Relaxed point defects in Zn4V2O9 (P21)

Each is one defect in a periodic cell, named by the atoms that it adds and removes. Nearby atoms may have rearranged, and its site needn't be the most stable one. Unless it was free, the lattice is the bulk crystal's, which may come from another functional.

C in place of one O atom (CO71V16Zn32, charge +1, atomic moments summing to 0.7 μB), loosely relaxed in r2SCAN:
120
Lattice="-4.9793 0 -9.155 9.6683 -8.135 -0.0452 -9.6683 -8.135 0.0452" pbc="T T T"
V -6.344 -10.879 -9.135
V -3.617 -6.767 -9.111
C -4.725 -15.373 -8.998
V 0.052 -6.725 -8.938
V -9.654 -6.781 -8.836
O -1.86 -3.103 -8.763
O -6.554 -4.345 -8.655
O -6.388 -12.555 -8.644
O -1.779 -11.041 -8.618
Zn -3.509 -10.144 -8.375
O -5.268 -6.726 -8.414
Zn -3.587 -2.3 -8.316
O 0.925 -10.7 -8.203
O -8.868 -10.691 -8.062
O -9.461 -5.322 -8.05
O 0.08 -5.284 -8.056
O -6.31 -9.771 -7.869
O 3.374 -9.744 -7.931
O -0.324 -7.99 -7.808
O -2.57 -6.334 -7.796
O -9.998 -7.979 -7.656
O -2.409 -14.297 -7.638
Zn -2.078 -4.529 -7.252
Zn 4.263 -8.084 -7.248
Zn -2.138 -12.447 -7.097
Zn -5.421 -5.036 -7.059
Zn -5.509 -8.187 -6.972
O -3.931 -3.815 -6.958
Zn -5.423 -12.918 -6.9
O -3.935 -11.741 -6.925
Zn 1.034 -9.115 -6.876
O -3.639 -0.956 -6.885
Zn 1.04 -12.185 -6.797
O -3.681 -8.977 -6.788
Zn 0.972 -4.055 -6.763
Zn -8.712 -9.172 -6.699
Zn -2.005 -7.903 -6.605
Zn -11.725 -7.95 -6.505
O 2.427 -7.853 -6.275
O -7.302 -7.931 -6.072
O -4.884 -14.663 -6.007
O -7.136 -5.086 -6.016
O 2.5 -5.019 -6.049
O -0.767 -12.03 -5.814
O -4.935 -6.623 -5.769
O -0.857 -3.939 -5.84
O 1.514 -10.566 -5.583
O -0.867 -9.182 -5.592
Zn -4.06 -2.406 -5.582
Zn -4.037 -10.412 -5.483
O -10.531 -9.234 -5.505
O -8.139 -10.633 -5.435
V 2.223 -6.513 -5.167
V -7.484 -6.511 -5.055
O -2.385 -14.864 -4.98
O -2.3 -6.702 -4.969
V -1.01 -10.643 -4.755
O 0.632 -6.479 -4.661
O -9.101 -6.418 -4.67
V -1.072 -2.586 -4.75
V -4.036 -14.743 -4.475
O 4.064 -10.446 -4.545
O -5.599 -10.441 -4.393
V -3.925 -6.633 -4.395
O -2.638 -10.78 -4.161
O -2.704 -2.674 -4.189
V 2.452 -10.527 -4.13
V -7.213 -10.591 -3.978
O 3.256 -6.566 -3.777
Zn -0.999 -14.644 -3.633
O -4.13 -13.266 -3.634
O -6.586 -6.569 -3.557
Zn -0.927 -6.511 -3.569
O -4.142 -5.16 -3.559
O 5.478 -7.986 -3.446
O -0.06 -10.594 -3.334
O -4.137 -8.002 -3.311
O -0.105 -2.616 -3.337
O 2.256 -11.988 -3.194
O 2.148 -9.111 -3.13
O -7.57 -9.188 -2.966
O 2.297 -3.889 -3.027
Zn -2.905 -12.044 -2.57
Zn -2.953 -3.884 -2.561
Zn -5.952 -4.996 -2.492
Zn -5.975 -8.176 -2.434
Zn 3.668 -8.114 -2.436
Zn 3.746 -5.074 -2.433
O -1.154 -16.022 -2.284
O -1.244 -13.148 -2.344
O -1.326 -5.008 -2.331
Zn 0.46 -12.154 -2.202
Zn -9.378 -9.133 -2.112
Zn 0.441 -9.019 -2.069
O -1.07 -7.832 -2.138
Zn 0.462 -4.116 -2.119
Zn 6.698 -8.575 -1.999
Zn -2.867 -8.636 -1.921
O -4.6 -12.061 -1.406
O -4.716 -3.935 -1.386
O -2.431 -2.277 -1.38
O -2.41 -10.455 -1.308
O 4.67 -9.333 -1.202
O 1.286 -5.626 -1.181
O -5.085 -9.367 -1.094
O 3.888 -6.596 -1.107
O 1.585 -13.047 -0.876
O -6.01 -6.739 -0.928
Zn -1.327 -14.402 -0.777
Zn -1.51 -6.18 -0.761
O 0.233 -10.66 -0.706
O 0.215 -2.581 -0.706
O 1.618 -8.372 -0.499
O -8.546 -7.996 -0.512
O -3.197 -7.163 -0.488
O 6.571 -7.085 -0.494
V -5.005 -10.832 -0.254
V 4.683 -10.774 -0.306
V 1.947 -14.454 -0.077
V -1.46 -2.704 0.003

C in place of one O atom (CO71V16Zn32, charge +3, atomic moments summing to 0.9 μB), loosely relaxed in r2SCAN:
120
Lattice="-4.9793 0 -9.155 9.6683 -8.135 -0.0452 -9.6683 -8.135 0.0452" pbc="T T T"
V -6.415 -10.835 -9.147
V 0.186 -6.788 -8.901
V -9.631 -6.678 -8.879
O -1.896 -11.271 -8.765
O -6.584 -4.411 -8.712
O -1.863 -2.899 -8.693
O -6.482 -12.519 -8.646
O -5.212 -6.678 -8.496
Zn -3.456 -10.151 -8.412
Zn -3.609 -2.013 -8.389
O -8.812 -10.721 -8.157
O 0.736 -10.679 -8.08
O 0.257 -5.339 -8.096
O -9.514 -5.262 -8.016
O -6.318 -1.736 -7.979
O -6.372 -9.677 -7.916
Zn 3.174 -7.939 -7.937
O -2.548 -6.21 -7.856
O -0.432 -7.958 -7.818
O -2.438 -14.448 -7.742
O -9.807 -7.913 -7.695
Zn -2.163 -4.383 -7.296
Zn -2.152 -12.567 -7.18
Zn -5.428 -4.978 -7.125
Zn -5.447 -8.13 -7.037
C 4.909 -7.762 -6.972
O -4.003 -3.594 -7.049
Zn -5.474 -12.823 -6.928
O -3.925 -11.801 -6.914
Zn -8.503 -9.196 -6.86
O -3.668 -8.985 -6.843
Zn 0.985 -4.065 -6.775
Zn 1.013 -12.169 -6.735
Zn 0.744 -9.215 -6.715
O -3.943 -0.6 -6.721
Zn -2.062 -7.845 -6.625
Zn -11.292 -7.606 -6.351
O 2.082 -7.85 -6.256
O -4.736 -14.864 -6.123
O -7.216 -7.906 -6.1
O 2.547 -5.1 -6.07
O -7.129 -5.065 -6.031
O -4.859 -6.535 -5.883
O -0.862 -3.94 -5.909
O -0.849 -12.016 -5.815
O -10.575 -9.257 -5.655
O -0.917 -9.176 -5.556
O -8.111 -10.644 -5.538
O 1.539 -10.627 -5.478
Zn -4.012 -10.418 -5.535
Zn -4.21 -2.597 -5.448
V -7.491 -6.504 -5.099
V 2.202 -6.531 -5.115
O -2.264 -6.637 -5.023
O -2.359 -14.828 -4.878
O -9.135 -6.469 -4.763
V -1.063 -2.564 -4.827
V -1.062 -10.662 -4.713
O -5.593 -10.424 -4.478
V -3.901 -6.555 -4.475
O 0.723 -6.294 -4.402
V -4.044 -14.804 -4.29
O 4.019 -10.5 -4.33
O -2.695 -2.642 -4.24
O -2.688 -10.724 -4.136
V -7.197 -10.589 -4.063
V 2.38 -10.572 -3.979
O 3.44 -6.717 -3.891
O -4.142 -5.058 -3.687
Zn -0.942 -14.573 -3.581
O -4.177 -13.245 -3.614
O -6.576 -6.54 -3.618
Zn -0.968 -6.537 -3.571
O -4.118 -7.921 -3.39
O -0.074 -2.537 -3.427
O -0.062 -10.629 -3.325
O 5.645 -8.011 -3.224
O 2.336 -3.916 -3.15
O 2.102 -9.086 -3.095
O -7.516 -9.184 -3.04
O 2.212 -12.004 -2.922
Zn -3.001 -11.984 -2.589
Zn -2.926 -3.861 -2.605
Zn -5.931 -8.164 -2.548
Zn -5.876 -4.976 -2.543
O -1.331 -13.044 -2.407
Zn 3.704 -8.193 -2.38
Zn 3.723 -5.095 -2.416
O -1.29 -4.969 -2.384
Zn 0.52 -4.151 -2.282
O -0.946 -15.906 -2.116
Zn 0.444 -12.199 -2.062
O -1.097 -7.831 -2.132
Zn -9.224 -9.102 -2.048
Zn 0.397 -9.029 -2.032
Zn -2.917 -8.59 -1.943
Zn 6.946 -8.574 -1.934
O -4.716 -11.937 -1.427
O -2.416 -10.412 -1.35
O -4.602 -3.993 -1.39
O -2.426 -2.291 -1.378
O 1.446 -5.641 -1.301
O 4.175 -6.608 -1.166
O 4.568 -9.421 -1.116
O -5.015 -9.208 -1.111
O -6.027 -6.567 -1.004
Zn -1.263 -14.205 -0.832
Zn -1.472 -6.14 -0.813
O 0.275 -2.669 -0.804
O 0.78 -13.811 -0.747
O 0.21 -10.696 -0.667
O -3.214 -7.003 -0.58
O 1.676 -8.351 -0.503
V 4.64 -10.879 -0.291
V -5.033 -10.705 -0.277
O -8.141 -8.394 -0.305
O 6.894 -7.283 -0.167
V -7.66 -6.754 -0.156
V -1.365 -2.809 -0.108
V 1.415 -6.723 -0.015

Hf in place of one V atom (HfO72V15Zn32, charge -1), loosely relaxed in r2SCAN:
120
Lattice="-4.9793 0 -9.155 9.6683 -8.135 -0.0452 -9.6683 -8.135 0.0452" pbc="T T T"
V -3.6 -6.753 -9.137
V 0.022 -6.742 -8.912
V -9.616 -6.755 -8.801
O -1.859 -11.203 -8.667
O -1.837 -3.114 -8.744
O -6.617 -12.387 -8.617
O -6.637 -4.32 -8.606
Zn -3.461 -2.028 -8.502
O -5.19 -14.749 -8.442
Zn -3.524 -10.221 -8.386
O -5.246 -6.674 -8.443
O 0.832 -10.654 -8.175
O -8.824 -10.688 -8.104
O 3.366 -9.656 -8.024
O -9.411 -5.296 -8.007
O 0.121 -5.301 -8.048
O -6.369 -9.606 -7.932
O -0.4 -7.984 -7.779
O -2.577 -6.309 -7.799
O -9.892 -8.01 -7.664
O -2.319 -14.433 -7.617
Zn -2.129 -4.477 -7.24
Zn -5.386 -13.186 -7.106
Zn -2.137 -12.604 -7.132
Zn 4.23 -8.131 -7.112
Zn -5.405 -4.982 -7.067
O -3.966 -11.883 -6.996
Zn -5.464 -8.141 -6.981
O -3.943 -3.744 -7.02
O -3.62 -0.883 -6.884
Zn 1.066 -12.157 -6.792
Zn 0.957 -9.103 -6.848
O -3.687 -9.049 -6.809
Zn 1.044 -4.075 -6.804
Zn -8.602 -9.166 -6.742
Zn -2.066 -7.912 -6.57
Zn -11.665 -7.899 -6.455
O 2.37 -7.887 -6.189
O -7.262 -7.89 -6.051
O 2.573 -5.079 -6.075
O -7.102 -5.046 -5.988
O -0.834 -3.916 -5.869
O -4.862 -14.794 -5.803
O -0.799 -12.03 -5.839
O -4.903 -6.587 -5.824
Zn -4.046 -10.565 -5.575
O 1.482 -10.568 -5.581
O -0.864 -9.177 -5.565
Zn -4.028 -2.382 -5.647
O -8.109 -10.668 -5.514
O -10.509 -9.219 -5.515
V 2.213 -6.504 -5.126
O -2.33 -6.73 -4.952
V -7.427 -6.475 -5.029
O -2.305 -14.881 -4.843
V -1.015 -10.666 -4.762
V -1.048 -2.567 -4.766
O 4.082 -10.191 -4.667
O 0.607 -6.364 -4.675
O -9.032 -6.366 -4.58
V -3.956 -14.765 -4.354
O -5.563 -10.507 -4.45
V -3.972 -6.61 -4.38
O -2.656 -10.793 -4.209
V 2.496 -10.417 -4.175
O -2.688 -2.656 -4.219
V -7.181 -10.593 -4.053
O 3.184 -6.553 -3.692
O -4.155 -13.243 -3.611
O -6.463 -6.531 -3.583
Zn -0.947 -6.498 -3.582
O -4.107 -5.129 -3.603
Zn -0.897 -14.623 -3.51
O -0.095 -10.657 -3.316
O -4.165 -7.987 -3.292
O 5.521 -7.96 -3.266
O -0.079 -2.559 -3.349
O 2.394 -11.819 -3.217
O -7.521 -9.121 -3.198
O 2.084 -9.032 -3.159
O 2.301 -3.836 -3.018
Zn -2.945 -11.994 -2.589
Zn -3.001 -3.858 -2.577
Zn -6.012 -8.16 -2.365
Zn 3.646 -8.114 -2.406
Zn 3.731 -5.058 -2.429
O -1.341 -13.117 -2.298
O -1.343 -4.978 -2.347
Zn 0.445 -12.164 -2.167
O -1.054 -7.81 -2.153
Zn -6.227 -5.052 -2.202
Zn 0.464 -4.124 -2.176
O -1.009 -15.976 -2.126
Zn -9.232 -9.122 -2.051
Zn 0.413 -9.044 -2.071
Zn 6.838 -8.552 -1.945
Zn -2.878 -8.545 -1.927
O 1.537 -13.483 -1.395
O -4.603 -12.078 -1.394
O -2.445 -10.375 -1.375
O -4.726 -3.958 -1.399
O -2.47 -2.275 -1.378
O 4.487 -9.388 -1.152
O 1.301 -5.644 -1.24
O -5.099 -9.39 -1.109
O 3.863 -6.584 -1.074
O -5.89 -6.694 -0.913
Zn -1.507 -6.117 -0.759
Zn -1.461 -14.264 -0.704
O 0.19 -10.695 -0.688
O 0.174 -2.727 -0.71
O -8.008 -8.615 -0.592
O 1.592 -8.379 -0.486
O -3.149 -7.134 -0.461
O 6.543 -7.147 -0.45
V -4.999 -10.837 -0.257
V 4.622 -10.829 -0.299
V -1.459 -10.773 0.004
Hf -8.013 -6.749 -0.028
V -1.451 -2.704 -0.015

Hf in place of one V atom (HfO72V15Zn32, charge +1), loosely relaxed in r2SCAN:
120
Lattice="-4.9793 0 -9.155 9.6683 -8.135 -0.0452 -9.6683 -8.135 0.0452" pbc="T T T"
V -3.606 -6.779 -9.129
Hf -12.934 -6.94 -8.855
V -0.007 -6.734 -8.879
V -9.555 -6.622 -8.796
O -1.811 -11.135 -8.689
O -6.429 -4.285 -8.707
O -1.93 -3.232 -8.744
O -6.731 -12.362 -8.589
O -5.192 -14.678 -8.414
Zn -3.525 -10.197 -8.412
O -5.264 -6.736 -8.434
Zn -3.572 -2.328 -8.189
O -8.965 -10.659 -8.117
O 0.874 -10.592 -8.095
O -6.435 -9.599 -7.966
O 0.034 -5.281 -8.004
O -9.23 -5.174 -8.037
O -13.005 -8.616 -7.76
O -0.427 -7.977 -7.757
O -2.625 -6.363 -7.762
O -6.088 -1.612 -7.834
O -2.165 -14.246 -7.558
O -9.745 -7.858 -7.615
Zn -1.979 -4.596 -7.263
Zn 4.117 -8.059 -7.168
Zn -5.406 -5.086 -7.159
Zn -5.417 -13.131 -7.099
Zn -2.133 -12.433 -7.101
O -3.991 -11.846 -7.016
Zn -5.479 -8.194 -6.972
Zn 1.092 -4.056 -6.856
O -3.909 -3.832 -6.902
Zn -8.55 -9.177 -6.791
O -3.698 -9.062 -6.809
Zn 1.091 -12.11 -6.707
Zn 0.893 -9.095 -6.734
Zn -2.089 -7.932 -6.544
Zn -11.453 -7.783 -6.468
O 2.336 -7.902 -6.192
O 2.587 -5.093 -6.068
O -7.234 -7.899 -5.991
O -7.05 -5.043 -6.002
O 4.847 -6.769 -5.883
O -0.777 -11.985 -5.796
O -4.857 -6.633 -5.832
O -0.846 -3.976 -5.803
O -8.086 -10.665 -5.551
Zn -4.075 -10.555 -5.568
O -10.578 -9.294 -5.629
O 1.535 -10.594 -5.465
O -0.857 -9.148 -5.525
V 2.197 -6.514 -5.126
Zn -4.203 -3.385 -5.086
V -7.412 -6.459 -5.026
O -2.364 -6.74 -4.905
O -2.293 -14.967 -4.839
V -1.086 -2.594 -4.783
V -1.045 -10.637 -4.717
O 0.587 -6.389 -4.709
O -9.012 -6.34 -4.546
V -3.95 -14.835 -4.365
O -5.564 -10.54 -4.421
O 4.061 -10.497 -4.402
V -4 -6.585 -4.368
O -2.686 -10.775 -4.19
V -7.189 -10.656 -4.058
O -2.684 -2.657 -4.119
V 2.443 -10.56 -3.996
O 3.156 -6.601 -3.693
O -4.132 -4.964 -3.738
O -4.148 -13.317 -3.604
O -6.374 -6.464 -3.623
Zn -0.928 -6.494 -3.59
Zn -0.917 -14.621 -3.505
O -0.076 -2.552 -3.395
O -0.098 -10.633 -3.295
O 5.462 -8.013 -3.295
O -4.197 -7.899 -3.218
O -7.523 -9.263 -3.081
O 2.123 -9.116 -3.082
O 2.272 -3.945 -3.101
O 2.246 -11.959 -2.926
Zn -3.004 -11.995 -2.581
Zn 3.743 -5.086 -2.45
Zn -2.897 -3.858 -2.459
Zn -6.105 -8.059 -2.366
Zn 3.636 -8.114 -2.368
O -1.29 -4.976 -2.353
O -1.359 -13.094 -2.301
Zn 0.415 -12.254 -2.207
Zn -9.362 -9.042 -2.24
O -1.039 -7.815 -2.162
Zn -6.002 -5.032 -2.247
Zn 0.496 -4.074 -2.171
O -1.181 -15.979 -2.133
Zn 0.398 -9.075 -2.044
Zn 6.692 -8.566 -1.886
Zn -2.864 -8.534 -1.938
O -8.159 -7.378 -1.734
O 1.188 -14.065 -1.482
O -4.686 -11.979 -1.452
O -2.48 -10.358 -1.376
O -4.605 -3.91 -1.375
O -2.391 -2.233 -1.281
O 1.262 -5.601 -1.159
O 4.63 -9.34 -1.119
O -5.384 -9.304 -0.999
O 3.828 -6.585 -1.047
O -5.923 -6.517 -0.82
Zn -1.442 -6.175 -0.807
O 0.322 -2.494 -0.763
Zn -1.432 -14.319 -0.747
O 0.191 -10.808 -0.681
O -3.166 -7.058 -0.557
O 1.576 -8.408 -0.501
O 6.522 -7.106 -0.391
V -5.14 -10.802 -0.261
V 4.711 -10.785 -0.252
V -1.477 -10.788 -0.017
V -1.295 -2.645 -0.008

Hf in place of one V atom (HfO72V15Zn32, charge +3), loosely relaxed in r2SCAN:
120
Lattice="-4.9793 0 -9.155 9.6683 -8.135 -0.0452 -9.6683 -8.135 0.0452" pbc="T T T"
V -6.502 -10.759 -9.135
V -3.608 -6.806 -9.149
V -0.011 -6.758 -8.875
V -9.598 -6.659 -8.864
Hf -12.9 -6.987 -8.817
O -1.893 -3.251 -8.772
O -1.835 -11.172 -8.716
O -6.543 -4.357 -8.69
O -6.728 -12.35 -8.533
O -5.269 -6.748 -8.454
O -5.151 -14.616 -8.424
Zn -3.522 -10.203 -8.379
O 0.872 -10.652 -8.154
Zn -3.581 -2.437 -8.249
O -8.918 -10.719 -8.105
O -9.378 -5.199 -8.096
O -13.227 -8.709 -8.026
O 0.044 -5.327 -7.974
O -6.49 -9.558 -7.939
O -6.181 -1.653 -7.874
O -0.413 -8.033 -7.787
O -2.614 -6.385 -7.794
O -9.646 -7.857 -7.636
O -2.205 -14.333 -7.449
Zn -1.975 -4.62 -7.286
Zn 4.181 -8.109 -7.226
Zn -5.453 -5.115 -7.152
Zn -2.148 -12.461 -7.104
Zn -5.345 -13.168 -7.016
O -3.983 -11.83 -6.957
Zn -5.46 -8.191 -6.971
O -3.927 -3.892 -6.931
Zn 1.053 -12.149 -6.754
Zn -8.473 -9.24 -6.828
O -3.703 -9.064 -6.786
Zn 0.94 -9.113 -6.778
Zn 1.099 -4.099 -6.802
Zn -2.08 -7.952 -6.573
O 2.385 -7.902 -6.237
Zn -10.938 -7.419 -6.158
O -7.218 -7.945 -5.96
O -7.132 -5.113 -6.013
O 2.627 -5.11 -6.047
O 4.946 -6.846 -5.884
O -0.83 -3.923 -5.87
O -0.784 -11.985 -5.811
O -4.899 -6.628 -5.81
O -10.51 -9.229 -5.589
O -8.044 -10.674 -5.492
O 1.508 -10.596 -5.51
Zn -4.125 -10.544 -5.51
O -0.853 -9.139 -5.537
V 2.242 -6.547 -5.132
Zn -4.206 -3.349 -5.141
O -2.332 -6.679 -4.972
V -7.507 -6.517 -5.036
V -1.071 -2.569 -4.822
O -2.222 -14.849 -4.67
V -1.038 -10.623 -4.738
O -9.176 -6.487 -4.735
O 0.641 -6.4 -4.683
O 4.059 -10.447 -4.487
V -3.952 -6.558 -4.411
V -3.917 -14.8 -4.335
O -5.594 -10.337 -4.322
O -2.674 -10.754 -4.192
O -2.668 -2.664 -4.173
V 2.447 -10.529 -4.057
V -7.215 -10.567 -3.975
O -4.196 -4.948 -3.77
O -4.177 -13.241 -3.666
O 3.244 -6.616 -3.717
O -6.562 -6.516 -3.557
Zn -0.914 -6.509 -3.626
O -0.059 -2.652 -3.424
Zn -0.814 -14.646 -3.314
O -0.109 -10.572 -3.288
O -4.168 -7.866 -3.267
O 5.558 -7.948 -3.212
O 2.134 -9.089 -3.122
O 2.328 -3.887 -3.06
O 2.237 -11.93 -3.006
O -7.614 -9.171 -2.928
Zn -2.983 -12.001 -2.61
Zn 3.761 -5.097 -2.453
Zn -2.907 -3.87 -2.508
Zn -5.995 -8.151 -2.422
Zn 3.669 -8.13 -2.384
Zn -5.984 -5.013 -2.374
O -1.318 -5.004 -2.381
O -1.336 -13.096 -2.219
O -1.048 -7.8 -2.175
Zn 0.503 -4.176 -2.216
Zn 0.369 -12.082 -2.14
Zn -9.405 -9.286 -2.141
Zn 0.428 -9.017 -2.068
O -1.042 -16.076 -1.99
Zn -2.858 -8.554 -1.97
Zn 6.713 -8.572 -1.783
O -8.618 -6.736 -1.845
O -4.623 -12.058 -1.416
O -2.483 -10.363 -1.373
O -4.628 -3.959 -1.409
O -2.379 -2.253 -1.353
O 1.276 -13.674 -1.274
O 4.657 -9.375 -1.15
O 1.272 -5.675 -1.227
O 3.844 -6.605 -1.051
O -5.262 -9.36 -1.041
O -6.066 -6.68 -0.835
Zn -1.465 -6.176 -0.815
O 0.256 -2.661 -0.754
O -3.223 -7.014 -0.653
O 0.146 -10.74 -0.624
Zn -1.581 -14.075 -0.516
O 1.589 -8.436 -0.5
O 6.544 -7.108 -0.383
V -5.083 -10.851 -0.264
V 4.682 -10.831 -0.283
V -1.374 -2.722 -0.004

Hf in place of one V atom (HfO72V15Zn32, atomic moments summing to 0.9 μB), loosely relaxed in r2SCAN:
120
Lattice="-4.9793 0 -9.155 9.6683 -8.135 -0.0452 -9.6683 -8.135 0.0452" pbc="T T T"
V -3.59 -6.749 -9.156
V 0.022 -6.732 -8.909
V -9.633 -6.748 -8.811
O -1.849 -3.094 -8.75
O -1.858 -11.211 -8.67
O -6.622 -12.377 -8.613
O -6.659 -4.334 -8.604
O -5.236 -6.665 -8.461
Zn -3.528 -2.093 -8.455
O -5.21 -14.745 -8.43
Zn -3.518 -10.219 -8.389
O 0.842 -10.661 -8.183
O -8.838 -10.681 -8.1
O 3.385 -9.677 -8.013
O -9.466 -5.279 -8.024
O 0.096 -5.285 -8.044
O -6.389 -9.589 -7.93
O -0.389 -7.978 -7.78
O -2.581 -6.303 -7.806
O -2.371 -14.447 -7.6
O -9.893 -7.982 -7.642
Zn -2.085 -4.485 -7.266
Zn -5.385 -13.182 -7.095
Zn -2.128 -12.612 -7.141
Zn 4.208 -8.122 -7.112
Zn -5.402 -4.975 -7.088
O -3.927 -3.711 -7.056
O -3.958 -11.886 -6.989
Zn -5.46 -8.125 -6.992
Zn 0.96 -9.108 -6.853
O -3.625 -0.883 -6.876
Zn 1.058 -12.162 -6.8
Zn -8.571 -9.16 -6.766
O -3.692 -9.047 -6.816
Zn 1.052 -4.071 -6.805
Zn -2.063 -7.916 -6.586
Zn -11.647 -7.901 -6.452
O 2.372 -7.895 -6.183
O 2.574 -5.08 -6.073
O -7.253 -7.879 -6.039
O -7.103 -5.032 -5.995
O -0.833 -3.906 -5.862
O -4.852 -14.8 -5.799
O -0.804 -12.038 -5.836
O -4.894 -6.558 -5.847
Zn -4.049 -10.557 -5.578
O 1.468 -10.57 -5.571
O -0.875 -9.189 -5.576
Zn -4.024 -2.386 -5.622
O -8.117 -10.653 -5.5
O -10.504 -9.212 -5.514
V 2.218 -6.507 -5.122
O -2.311 -6.728 -4.978
V -7.413 -6.457 -5.029
O -2.296 -14.9 -4.835
V -1.022 -10.67 -4.765
V -1.037 -2.557 -4.765
O 0.615 -6.365 -4.668
O 4.075 -10.277 -4.644
O -9.016 -6.353 -4.567
O -5.569 -10.468 -4.452
V -3.95 -6.586 -4.407
V -3.95 -14.775 -4.346
O -2.663 -10.799 -4.213
V 2.478 -10.44 -4.164
O -2.674 -2.633 -4.216
V -7.183 -10.575 -4.044
O 3.191 -6.558 -3.689
O -4.061 -5.093 -3.66
O -4.143 -13.259 -3.593
O -6.437 -6.509 -3.583
Zn -0.949 -6.501 -3.59
Zn -0.886 -14.629 -3.511
O -0.112 -10.646 -3.306
O -4.138 -7.957 -3.302
O 5.522 -7.979 -3.268
O -0.071 -2.542 -3.332
O 2.331 -11.841 -3.184
O 2.094 -9.047 -3.162
O -7.517 -9.109 -3.147
O 2.306 -3.831 -3.032
Zn -2.948 -11.988 -2.588
Zn -3 -3.849 -2.576
Zn -5.964 -8.147 -2.407
Zn 3.648 -8.12 -2.399
Zn 3.731 -5.062 -2.426
O -1.341 -4.975 -2.357
O -1.329 -13.119 -2.303
Zn 0.454 -12.159 -2.189
Zn -6.259 -5.058 -2.178
Zn 0.464 -4.139 -2.195
O -0.99 -15.974 -2.114
Zn -9.236 -9.148 -2.055
Zn 0.415 -9.038 -2.068
O -1.052 -7.8 -2.147
Zn -2.87 -8.544 -1.934
Zn 6.841 -8.543 -1.94
O 1.488 -13.509 -1.378
O -4.615 -12.06 -1.399
O -2.447 -10.373 -1.373
O -4.741 -3.974 -1.418
O -2.478 -2.27 -1.378
O 1.317 -5.643 -1.263
O -5.1 -9.366 -1.107
O 4.485 -9.402 -1.147
O 3.86 -6.589 -1.068
O -5.939 -6.719 -0.902
Zn -1.506 -6.118 -0.767
Zn -1.469 -14.238 -0.689
O 0.189 -10.692 -0.683
O 0.15 -2.769 -0.707
O -8.11 -8.674 -0.521
O 1.602 -8.378 -0.497
O -3.168 -7.114 -0.469
O 6.54 -7.13 -0.458
V -5.008 -10.819 -0.261
V 4.623 -10.845 -0.304
V -1.459 -10.763 0.006
Hf -8.043 -6.776 -0.014
V -1.475 -2.716 -0.009

Hf in place of one V atom (HfO72V15Zn32, charge +2, atomic moments summing to 0.9 μB), loosely relaxed in r2SCAN:
120
Lattice="-4.9793 0 -9.155 9.6683 -8.135 -0.0452 -9.6683 -8.135 0.0452" pbc="T T T"
V -6.517 -10.752 -9.144
V -0.01 -6.751 -8.887
V -9.583 -6.672 -8.855
Hf -12.873 -6.989 -8.774
O -1.889 -3.274 -8.786
O -1.859 -11.216 -8.7
O -6.567 -4.361 -8.675
O -6.703 -12.345 -8.558
O -5.261 -6.743 -8.463
O -5.145 -14.633 -8.385
Zn -3.518 -10.214 -8.383
Zn -3.588 -2.467 -8.28
O 0.85 -10.647 -8.152
O -8.904 -10.751 -8.117
O -13.224 -8.74 -8.116
O -9.356 -5.206 -8.101
O -6.526 -9.529 -7.952
O 0.041 -5.325 -7.974
O -6.191 -1.662 -7.861
O -0.417 -8.024 -7.799
O -2.617 -6.378 -7.792
O -9.58 -7.862 -7.617
O -2.138 -14.365 -7.4
Zn -1.969 -4.619 -7.28
Zn 4.159 -8.115 -7.238
Zn -5.459 -5.118 -7.168
Zn -2.162 -12.485 -7.097
Zn -5.375 -13.176 -7.03
O -3.998 -11.851 -6.956
Zn -5.447 -8.189 -6.993
Zn -8.411 -9.253 -6.875
O -3.931 -3.89 -6.945
Zn 1.058 -12.145 -6.764
O -3.706 -9.077 -6.791
Zn 0.927 -9.119 -6.795
Zn 1.072 -4.094 -6.776
Zn -2.075 -7.955 -6.595
O 2.364 -7.908 -6.24
Zn -10.76 -7.319 -6.068
O 2.613 -5.11 -6.056
O -7.135 -5.128 -6.01
O -7.18 -7.954 -5.931
O 4.959 -6.912 -5.873
O -0.841 -3.907 -5.865
O -0.782 -12.015 -5.809
O -4.886 -6.626 -5.823
O -10.551 -9.218 -5.598
O -0.874 -9.172 -5.571
O -8.042 -10.651 -5.493
Zn -4.134 -10.561 -5.515
O 1.515 -10.603 -5.53
V 2.212 -6.548 -5.143
Zn -4.194 -3.341 -5.149
O -2.321 -6.693 -4.985
V -7.499 -6.53 -5.031
O -9.192 -6.538 -4.75
V -1.08 -2.54 -4.817
V -1.052 -10.645 -4.748
O 0.603 -6.389 -4.718
O -2.217 -14.861 -4.621
O 4.06 -10.446 -4.497
V -3.938 -6.563 -4.424
V -3.909 -14.839 -4.33
O -5.598 -10.342 -4.316
O -2.687 -10.784 -4.196
O -2.681 -2.651 -4.16
V 2.443 -10.536 -4.073
V -7.222 -10.545 -3.966
O -4.187 -4.958 -3.785
O -4.209 -13.273 -3.677
O 3.178 -6.623 -3.715
O -6.582 -6.514 -3.551
Zn -0.921 -6.504 -3.613
O -0.05 -2.6 -3.433
Zn -0.776 -14.633 -3.279
O -0.113 -10.57 -3.315
O -4.174 -7.857 -3.267
O 5.52 -7.975 -3.199
O 2.23 -11.952 -3.052
O 2.121 -9.106 -3.127
O 2.318 -3.871 -3.066
O -7.603 -9.149 -2.902
Zn -2.985 -12.051 -2.626
Zn 3.753 -5.105 -2.479
Zn -2.917 -3.854 -2.508
Zn -5.988 -8.135 -2.386
Zn 3.652 -8.136 -2.389
Zn -5.974 -5.005 -2.407
O -1.325 -4.991 -2.386
O -1.314 -13.079 -2.205
O -1.054 -7.808 -2.177
Zn 0.482 -4.147 -2.224
Zn 0.377 -12.042 -2.126
Zn -9.395 -9.249 -2.1
Zn 0.428 -9.012 -2.068
O -1.018 -16.037 -1.971
Zn -2.859 -8.567 -1.978
Zn 6.785 -8.529 -1.843
O -8.529 -6.525 -1.732
O -4.619 -12.085 -1.427
O -2.491 -10.382 -1.387
O -4.645 -3.983 -1.416
O -2.442 -2.248 -1.319
O 1.274 -5.651 -1.233
O 1.345 -13.484 -1.092
O 4.538 -9.42 -1.133
O 3.833 -6.602 -1.055
O -5.231 -9.388 -1.049
O -6.063 -6.724 -0.812
Zn -1.465 -6.171 -0.823
O 0.213 -2.673 -0.762
O -3.227 -7.016 -0.673
O 0.133 -10.683 -0.628
Zn -1.524 -14.133 -0.54
O 1.602 -8.418 -0.506
O 6.538 -7.101 -0.391
V -5.074 -10.88 -0.273
V 4.656 -10.856 -0.284
V 1.383 -6.79 -0.006
V -1.414 -2.721 0.002
